Relaxed crystal structures

K3CrS4 (P-421c), relaxed in r2SCAN:
{"group": "P-42_1c", "cell": {"a": 7.509, "c": 7.889}, "sites": [["Cr", "2a", 0, 0, 0], ["K", "2b", 0, 0, 0.5], ["K", "4d", 0, 0.5, 0.0968], ["S", "8e", 0.1915, 0.1337, 0.1534]]}

K4CrS3 (Cc), relaxed in r2SCAN:
{"group": "Cc", "cell": {"a": 8.576, "b": 18.015, "c": 7.73, "beta": 121.75}, "sites": [["Cr", "4a", 0.667, 0.1325, 0.333], ["S", "4a", 0.4609, 0.1032, -0.0019], ["S", "4a", 0.9594, 0.121, 0.3896], ["S", "4a", 0.6528, 0.1662, 0.6137], ["K", "4a", 0.3402, 0.9452, 0.0502], ["K", "4a", 0.7923, 0.0401, -0.0249], ["K", "4a", 0.0846, 0.181, 0.8371], ["K", "4a", 0.2573, 0.2543, 0.5222]]}

K2CrS2 (Ibam), relaxed in r2SCAN:
{"group": "Ibam", "cell": {"a": 7.263, "b": 12.064, "c": 6.107}, "sites": [["Cr", "4a", 0, 0, 0.25], ["S", "8j", 0.2047, 0.0907, 0], ["K", "8j", 0.1439, 0.35, 0]]}

Ba2CrS4 (Cmcm), relaxed in r2SCAN:
{"group": "Cmcm", "cell": {"a": 7.12, "b": 11.838, "c": 9.97}, "sites": [["Ba", "4a", 0, 0, 0], ["Ba", "4c", 0, 0.3044, 0.25], ["Cr", "4c", 0, 0.6425, 0.25], ["S", "8f", 0, 0.255, 0.5716], ["S", "8g", 0.2453, 0.5316, 0.25]]}

Ba3CrS5 (P63/mcm), relaxed in r2SCAN:
{"group": "P6_3/mcm", "cell": {"a": 9.228, "c": 6.083}, "sites": [["Cr", "2b", 0, 0, 0], ["S", "6g", 0.2102, 0, 0.25], ["Ba", "6g", 0.619, 0, 0.25], ["S", "4d", "1/3", "2/3", 0]]}
